Relaxed point defects in MgZn7O8 (Cm)

Each is one defect in a periodic cell, named by the atoms that it adds and removes. Nearby atoms may have rearranged, and its site needn't be the most stable one. Unless it was free, the lattice is the bulk crystal's, which may come from another functional.

One O vacancy (Mg4O31Zn28), relaxed in r2SCAN:
63
Lattice="-5.1987 -6.4778 -5.61 5.1987 -6.4778 5.61 -5.1994 6.4778 5.6098" pbc="T T T"
Mg -5.191 -6.475 -5.598
O -3.203 -8.045 -2.794
Zn -4.963 -4.85 -2.811
Zn -2.662 -6.297 -1.988
Zn -2.652 -3.411 -1.969
Zn -2.59 -9.687 -1.86
O -5.769 -3.278 -1.893
Zn -7.754 -3.241 -1.896
O -3.187 -6.455 -0.062
O -3.216 -3.259 -0.059
Zn -5.176 -6.472 -0.001
Mg -5.19 -3.247 -0.014
O -8.416 0.038 0.046
Zn -5.199 0.015 0.024
O -3.204 0.008 0.014
Zn -2.598 -8.084 0.915
O -0.614 -8.085 0.926
O -5.811 -4.854 0.928
O -0.6 -4.862 0.927
Zn -2.581 -4.847 0.93
Zn -2.594 -1.651 0.916
Zn -7.781 -1.607 0.938
O -5.799 -1.635 0.923
O -0.611 -1.621 0.926
O -0.566 -11.339 0.978
O 1.995 -8.151 2.815
O -3.211 -8.085 2.807
Zn 0.004 -8.106 2.795
Zn -5.208 -4.867 2.802
O -3.216 -4.861 2.8
O 1.995 -4.854 2.81
Zn 0.007 -4.848 2.8
Zn -5.208 -1.598 2.805
O -3.212 -1.624 2.807
Zn 0.006 -1.628 2.797
Zn -5.177 1.611 2.798
O -3.212 1.618 2.805
O -0.603 -6.481 3.746
Zn 2.598 -6.504 3.738
O -5.869 0.017 3.726
Zn -2.546 0.004 3.727
O -0.563 0.039 3.713
O -5.86 3.223 3.723
Zn -2.588 -6.464 3.776
Zn -2.602 -3.25 3.763
O -5.804 -3.234 3.752
O -0.614 -3.234 3.75
Mg -0.017 -3.251 5.621
Zn -5.18 -3.237 5.63
O 1.964 -3.245 5.62
Mg -5.216 0.002 5.583
O -3.233 -0.008 5.589
Zn -5.199 3.24 5.593
O -3.201 3.247 5.593
O -3.188 -3.279 5.66
Zn -2.586 -1.608 6.547
O -0.603 -1.614 6.536
Zn -2.595 1.609 6.538
O -0.666 -4.854 6.562
Zn 2.65 -4.845 6.557
Zn -2.655 -4.87 6.756
Zn -0.009 -1.62 8.419
O -0.614 -0.002 9.369
